Relaxed structures: Pmc21 AlInN2(100) [wurtzite (11-20)] on F-43m GaAs(110)

3 cells of AlInN2(100) on 4 of GaAs(110), with [010] along [001]; the film is strained by −0.8% and −1.9% in the plane and +1.2% along its normal. The learned potential PET-MAD placed the film on the substrate, for up to three pairs of terminations. DFT then relaxed up to 6 Å on each side of the interface, with the rest of the substrate held and the rest of the film rigid, and the same atoms of each slab alone.

The strained slab of Pmc21 AlInN2(100) [wurtzite (11-20)] alone (36 Al, 36 In and 72 N atoms), relaxed in r2SCAN+rVV10:
144
Lattice="0 5.6497 0 -15.9798 0 0 0 0 32" pbc="T T F"
N -11.774 1.126 6.862
N -6.448 1.126 6.862
N -1.121 1.126 6.862
In -15.034 1.246 6.869
In -9.707 1.246 6.869
In -4.38 1.246 6.869
In -12.37 3.124 6.869
In -7.043 3.124 6.869
In -1.717 3.124 6.869
N -14.437 3.244 6.863
N -9.111 3.244 6.863
N -3.784 3.244 6.863
N -14.164 0.123 8.434
N -8.838 0.123 8.434
N -3.511 0.123 8.434
N -11.501 4.248 8.434
N -6.174 4.248 8.434
N -0.848 4.248 8.434
Al -12.297 0.287 8.453
Al -6.97 0.287 8.453
Al -1.644 0.287 8.453
Al -14.96 4.083 8.453
Al -9.633 4.083 8.453
Al -4.307 4.083 8.453
N -11.814 1.099 10.141
N -6.487 1.099 10.141
N -1.161 1.099 10.141
In -14.971 1.179 10.117
In -9.645 1.179 10.117
In -4.318 1.179 10.117
In -12.307 3.192 10.118
In -6.981 3.192 10.118
In -1.654 3.192 10.118
N -14.477 3.272 10.142
N -9.15 3.272 10.142
N -3.824 3.272 10.142
N -14.19 0.135 11.787
N -8.864 0.135 11.787
N -3.537 0.135 11.787
Al -12.319 0.275 11.786
Al -6.992 0.275 11.786
Al -1.665 0.275 11.786
Al -14.98 4.097 11.786
Al -9.654 4.097 11.786
Al -4.327 4.097 11.786
N -11.525 4.237 11.787
N -6.199 4.237 11.787
N -0.872 4.237 11.787
N -14.471 3.276 13.45
N -9.144 3.276 13.45
N -3.817 3.276 13.45
N -11.808 1.097 13.451
N -6.481 1.097 13.451
N -1.155 1.097 13.451
In -14.966 1.187 13.451
In -9.639 1.187 13.451
In -4.313 1.187 13.451
In -12.303 3.186 13.451
In -6.976 3.186 13.451
In -1.65 3.186 13.451
N -14.19 0.135 15.115
N -8.864 0.135 15.115
N -3.537 0.135 15.115
Al -12.319 0.275 15.115
Al -6.992 0.275 15.115
Al -1.665 0.275 15.115
Al -14.98 4.097 15.114
Al -9.654 4.097 15.114
Al -4.327 4.097 15.114
N -11.525 4.237 15.115
N -6.199 4.237 15.115
N -0.872 4.237 15.115
N -11.808 1.097 16.779
N -6.481 1.097 16.779
N -1.155 1.097 16.779
In -14.966 1.187 16.78
In -9.639 1.187 16.78
In -4.313 1.187 16.78
In -12.303 3.186 16.779
In -6.976 3.186 16.779
In -1.65 3.186 16.779
N -14.471 3.276 16.778
N -9.144 3.276 16.778
N -3.817 3.276 16.778
N -14.19 0.135 18.443
N -8.864 0.135 18.443
N -3.537 0.135 18.443
Al -12.319 0.275 18.443
Al -6.992 0.275 18.443
Al -1.665 0.275 18.443
Al -14.98 4.097 18.443
Al -9.654 4.097 18.443
Al -4.327 4.097 18.443
N -11.525 4.237 18.443
N -6.199 4.237 18.443
N -0.872 4.237 18.443
N -11.808 1.097 20.107
N -6.481 1.097 20.107
N -1.155 1.097 20.107
In -14.966 1.187 20.108
In -9.639 1.187 20.108
In -4.313 1.187 20.108
In -12.303 3.186 20.107
In -6.976 3.186 20.107
In -1.65 3.186 20.107
N -14.471 3.276 20.107
N -9.144 3.276 20.107
N -3.817 3.276 20.107
Al -12.311 0.26 21.739
Al -6.984 0.26 21.739
Al -1.658 0.26 21.739
Al -14.974 4.112 21.74
Al -9.647 4.112 21.74
Al -4.32 4.112 21.74
N -14.187 0.161 21.786
N -8.861 0.161 21.786
N -3.534 0.161 21.786
N -11.523 4.211 21.787
N -6.197 4.211 21.787
N -0.87 4.211 21.787
N -11.772 1.097 23.388
N -6.446 1.097 23.388
N -1.119 1.097 23.388
N -14.436 3.275 23.39
N -9.109 3.275 23.39
N -3.783 3.275 23.39
In -14.935 1.221 23.508
In -9.609 1.221 23.508
In -4.282 1.221 23.508
In -12.273 3.149 23.509
In -6.947 3.149 23.509
In -1.62 3.149 23.509
Al -12.374 0.063 24.818
Al -7.047 0.063 24.818
Al -1.721 0.063 24.818
Al -15.037 4.308 24.82
Al -9.71 4.308 24.82
Al -4.383 4.308 24.82
N -14.119 0.16 25.14
N -8.792 0.16 25.14
N -3.466 0.16 25.14
N -11.456 4.213 25.14
N -6.129 4.213 25.14
N -0.802 4.213 25.14

The interface (36 Al, 48 As, 48 Ga, 36 In and 72 N atoms), relaxed in r2SCAN+rVV10:
240
Lattice="0 5.6497 0 -15.9798 0 0 0 0 56" pbc="T T F"
As -11.993 1.229 6.893
As -7.998 1.229 6.893
As -4.003 1.229 6.893
As -0.008 1.229 6.893
Ga -13.99 2.421 7.562
Ga -9.995 2.421 7.562
Ga -6 2.421 7.562
Ga -2.005 2.421 7.562
Ga -11.986 0.015 9.046
Ga -7.991 0.015 9.046
Ga -3.996 0.015 9.046
Ga -0.001 0.015 9.046
As -13.985 4.246 9.146
As -9.99 4.246 9.146
As -5.995 4.246 9.146
As -2 4.246 9.146
As -11.986 1.387 11.112
As -7.991 1.387 11.112
As -3.996 1.387 11.112
As -0.001 1.387 11.112
Ga -13.982 2.811 11.143
Ga -9.988 2.811 11.143
Ga -5.992 2.811 11.143
Ga -1.998 2.811 11.143
Ga -11.985 0 13.125
Ga -7.99 0 13.125
Ga -3.995 0 13.125
Ga 0 0 13.125
As -13.982 4.237 13.125
As -9.987 4.237 13.125
As -5.992 4.237 13.125
As -1.998 4.237 13.125
As -11.985 1.412 15.123
As -7.99 1.412 15.123
As -3.995 1.412 15.123
As 0 1.412 15.123
Ga -13.982 2.825 15.123
Ga -9.987 2.825 15.123
Ga -5.992 2.825 15.123
Ga -1.998 2.825 15.123
Ga -11.985 0 17.12
Ga -7.99 0 17.12
Ga -3.995 0 17.12
Ga 0 0 17.12
As -13.982 4.237 17.12
As -9.987 4.237 17.12
As -5.992 4.237 17.12
As -1.998 4.237 17.12
As -11.985 1.412 19.117
As -7.99 1.412 19.117
As -3.995 1.412 19.117
As 0 1.412 19.117
Ga -13.982 2.825 19.117
Ga -9.987 2.825 19.117
Ga -5.992 2.825 19.117
Ga -1.998 2.825 19.117
Ga -11.985 0 21.115
Ga -7.99 0 21.115
Ga -3.995 0 21.115
Ga 0 0 21.115
As -13.982 4.237 21.115
As -9.987 4.237 21.115
As -5.992 4.237 21.115
As -1.998 4.237 21.115
As -11.985 1.412 23.113
As -7.99 1.412 23.113
As -3.995 1.412 23.113
As 0 1.412 23.113
Ga -13.982 2.825 23.113
Ga -9.987 2.825 23.113
Ga -5.992 2.825 23.113
Ga -1.998 2.825 23.113
As -13.989 4.242 25.061
As -2.014 4.201 25.095
As -6.017 4.279 25.113
Ga -11.959 5.637 25.124
Ga -4.01 5.621 25.089
Ga -0.025 5.615 25.074
Ga -8.004 0.078 25.161
As -9.966 4.242 25.159
Ga -14.071 2.67 26.903
Ga -2.008 2.658 26.986
As -0.043 1.206 27.119
As -4.052 1.359 27.105
As -11.964 1.456 27.1
As -7.923 1.619 27.131
Ga -5.885 2.975 27.162
Ga -10.015 3.011 27.301
As -14.047 3.925 28.916
Ga -12.705 0.172 29.009
As -2.084 3.869 29.031
Ga -3.533 0.082 29.126
Ga -8.142 0.261 29.102
Ga -0.054 5.267 29.146
As -5.783 4.331 29.329
As -10.006 4.506 29.303
N -13.22 0.969 30.749
N -2.829 1.028 30.725
N -7.904 1.279 30.736
N -5.295 2.891 30.659
Al -3.379 2.799 30.887
Al -0.874 0.916 30.995
Al -6.103 1.203 31.01
N -15.977 2.471 31.014
Al -14.188 2.615 30.984
Al -8.923 2.859 30.996
N -10.614 2.365 31.121
Al -11.477 0.877 31.286
In -8.815 0.12 32.44
In -14.253 5.613 32.425
In -3.432 0.022 32.514
N -5.615 0.256 32.539
In -11.525 3.585 32.538
In -0.818 3.622 32.501
In -6.131 3.812 32.517
N -13.668 3.544 32.571
N -3.026 3.569 32.566
N -8.27 3.678 32.579
N -0.44 0.054 32.657
N -10.95 5.6 32.754
N -13.412 1.026 34.139
Al -6.184 1 34.234
N -8.048 1.091 34.179
N -2.753 1.082 34.21
N -0.081 2.623 34.249
Al -14.196 2.735 34.225
N -5.401 2.698 34.175
Al -8.856 2.785 34.222
Al -3.523 2.776 34.225
Al -11.531 0.918 34.273
Al -0.871 0.943 34.258
N -10.716 2.597 34.255
In -14.177 0.034 35.883
In -8.851 0.034 35.883
In -3.524 0.034 35.883
N -11.019 0.123 35.882
N -5.692 0.123 35.882
N -0.365 0.123 35.882
N -13.683 3.595 35.883
N -8.356 3.595 35.883
N -3.029 3.595 35.883
In -11.514 3.684 35.883
In -6.188 3.684 35.883
In -0.861 3.684 35.883
Al -11.528 0.945 37.547
Al -6.202 0.945 37.547
Al -0.875 0.945 37.547
N -13.4 1.085 37.547
N -8.073 1.085 37.547
N -2.747 1.085 37.547
N -10.738 2.633 37.547
N -5.412 2.633 37.547
N -0.085 2.633 37.547
Al -14.193 2.772 37.547
Al -8.867 2.772 37.547
Al -3.54 2.772 37.547
In -14.177 0.034 39.211
In -8.851 0.034 39.211
In -3.524 0.034 39.211
N -11.019 0.123 39.211
N -5.692 0.123 39.211
N -0.365 0.123 39.211
N -13.683 3.595 39.211
N -8.356 3.595 39.211
N -3.029 3.595 39.211
In -11.514 3.684 39.212
In -6.188 3.684 39.212
In -0.861 3.684 39.212
Al -11.528 0.945 40.875
Al -6.202 0.945 40.875
Al -0.875 0.945 40.875
N -13.4 1.085 40.876
N -8.073 1.085 40.876
N -2.747 1.085 40.876
N -10.738 2.633 40.876
N -5.412 2.633 40.876
N -0.085 2.633 40.876
Al -14.193 2.772 40.875
Al -8.867 2.772 40.875
Al -3.54 2.772 40.875
In -14.177 0.034 42.54
In -8.851 0.034 42.54
In -3.524 0.034 42.54
N -11.019 0.123 42.539
N -5.692 0.123 42.539
N -0.365 0.123 42.539
N -13.683 3.595 42.54
N -8.356 3.595 42.54
N -3.029 3.595 42.54
In -11.514 3.684 42.54
In -6.188 3.684 42.54
In -0.861 3.684 42.54
Al -11.528 0.945 44.204
Al -6.202 0.945 44.204
Al -0.875 0.945 44.204
N -13.4 1.085 44.204
N -8.073 1.085 44.204
N -2.747 1.085 44.204
N -10.738 2.633 44.204
N -5.412 2.633 44.204
N -0.085 2.633 44.204
Al -14.193 2.772 44.204
Al -8.867 2.772 44.204
Al -3.54 2.772 44.204
In -14.18 0.032 45.859
In -8.854 0.032 45.859
In -3.527 0.032 45.859
N -11.023 0.12 45.853
N -5.697 0.12 45.853
N -0.37 0.12 45.853
N -13.687 3.596 45.854
N -8.36 3.596 45.854
N -3.034 3.596 45.854
In -11.517 3.684 45.862
In -6.19 3.684 45.862
In -0.864 3.684 45.862
Al -11.509 0.937 47.532
Al -6.183 0.937 47.532
Al -0.856 0.937 47.532
N -13.381 1.086 47.547
N -8.055 1.086 47.547
N -2.728 1.086 47.547
N -10.718 2.628 47.549
N -5.392 2.628 47.549
N -0.065 2.628 47.549
Al -14.173 2.778 47.534
Al -8.847 2.778 47.534
Al -3.52 2.778 47.534
N -10.984 0.104 49.126
N -5.657 0.104 49.126
N -0.331 0.104 49.126
N -13.648 3.607 49.131
N -8.321 3.607 49.131
N -2.994 3.607 49.131
In -11.591 3.762 49.1
In -6.264 3.762 49.1
In -0.937 3.762 49.1
In -14.255 5.598 49.096
In -8.928 5.598 49.096
In -3.601 5.598 49.096

The strained slab of Pmc21 AlInN2(100) [wurtzite (11-20)] alone (36 Al, 36 In and 72 N atoms), relaxed in r2SCAN+rVV10:
144
Lattice="0 5.6497 0 -15.9798 0 0 0 0 32" pbc="T T F"
N -13.347 1.016 6.846
N -8.02 1.016 6.846
N -2.694 1.016 6.846
N -10.684 2.618 6.846
N -5.357 2.618 6.846
N -0.031 2.618 6.846
Al -11.6 1.114 7.165
Al -6.273 1.114 7.165
Al -0.947 1.114 7.165
Al -14.263 2.52 7.165
Al -8.937 2.52 7.165
Al -3.61 2.52 7.165
In -11.496 3.677 8.488
In -6.17 3.677 8.488
In -0.843 3.677 8.488
In -14.16 5.607 8.488
In -8.833 5.607 8.488
In -3.507 5.607 8.488
N -10.997 0.088 8.607
N -5.67 0.088 8.607
N -0.344 0.088 8.607
N -13.66 3.546 8.607
N -8.334 3.546 8.607
N -3.007 3.546 8.607
N -13.406 1.019 10.211
N -8.079 1.019 10.211
N -2.753 1.019 10.211
N -10.743 2.615 10.212
N -5.416 2.615 10.212
N -0.089 2.615 10.212
Al -11.532 0.92 10.256
Al -6.205 0.92 10.256
Al -0.878 0.92 10.256
Al -14.195 2.714 10.256
Al -8.868 2.714 10.256
Al -3.542 2.714 10.256
N -11.028 0.081 11.892
N -5.701 0.081 11.892
N -0.375 0.081 11.892
N -13.692 3.553 11.893
In -11.523 3.642 11.893
N -8.365 3.553 11.893
In -6.197 3.642 11.893
N -3.039 3.553 11.893
In -0.87 3.642 11.893
In -14.187 5.641 11.893
In -8.86 5.641 11.893
In -3.533 5.641 11.893
Al -11.537 0.903 13.557
Al -6.211 0.903 13.557
Al -0.884 0.903 13.557
N -13.409 1.043 13.557
N -8.082 1.043 13.557
N -2.756 1.043 13.557
N -10.747 2.591 13.557
N -5.421 2.591 13.557
N -0.094 2.591 13.557
Al -14.202 2.73 13.557
Al -8.876 2.73 13.557
Al -3.549 2.73 13.557
N -11.028 0.081 15.221
N -5.701 0.081 15.221
N -0.375 0.081 15.221
N -13.692 3.553 15.221
In -11.523 3.642 15.222
N -8.365 3.553 15.221
In -6.197 3.642 15.222
N -3.039 3.553 15.221
In -0.87 3.642 15.222
In -14.187 5.641 15.221
In -8.86 5.641 15.221
In -3.533 5.641 15.221
Al -11.537 0.903 16.885
Al -6.211 0.903 16.885
Al -0.884 0.903 16.885
N -13.409 1.043 16.886
N -8.082 1.043 16.886
N -2.756 1.043 16.886
N -10.747 2.591 16.886
N -5.421 2.591 16.886
N -0.094 2.591 16.886
Al -14.202 2.73 16.885
Al -8.876 2.73 16.885
Al -3.549 2.73 16.885
N -11.028 0.081 18.549
N -5.701 0.081 18.549
N -0.375 0.081 18.549
N -13.692 3.553 18.55
N -8.365 3.553 18.55
N -3.039 3.553 18.55
In -14.187 5.641 18.55
In -8.86 5.641 18.55
In -3.533 5.641 18.55
In -11.523 3.642 18.55
In -6.197 3.642 18.55
In -0.87 3.642 18.55
Al -11.537 0.903 20.213
Al -6.211 0.903 20.213
Al -0.884 0.903 20.213
N -13.409 1.043 20.214
N -8.082 1.043 20.214
N -2.756 1.043 20.214
N -10.747 2.591 20.214
N -5.421 2.591 20.214
N -0.094 2.591 20.214
Al -14.202 2.73 20.214
Al -8.876 2.73 20.214
Al -3.549 2.73 20.214
N -11.032 0.078 21.863
N -5.706 0.078 21.863
N -0.379 0.078 21.863
N -13.696 3.554 21.864
In -11.526 3.642 21.872
N -8.369 3.554 21.864
In -6.199 3.642 21.872
N -3.043 3.554 21.864
In -0.873 3.642 21.872
In -14.189 5.639 21.869
In -8.863 5.639 21.869
In -3.536 5.639 21.869
Al -11.519 0.895 23.542
Al -6.192 0.895 23.542
Al -0.865 0.895 23.542
Al -14.182 2.736 23.544
Al -8.856 2.736 23.544
Al -3.529 2.736 23.544
N -13.39 1.044 23.557
N -8.064 1.044 23.557
N -2.737 1.044 23.557
N -10.727 2.586 23.558
N -5.401 2.586 23.558
N -0.074 2.586 23.558
N -10.993 0.062 25.136
N -5.666 0.062 25.136
N -0.34 0.062 25.136
N -13.657 3.565 25.141
N -8.33 3.565 25.141
N -3.004 3.565 25.141
In -11.6 3.72 25.11
In -6.273 3.72 25.11
In -0.947 3.72 25.11
In -14.264 5.556 25.106
In -8.937 5.556 25.106
In -3.61 5.556 25.106
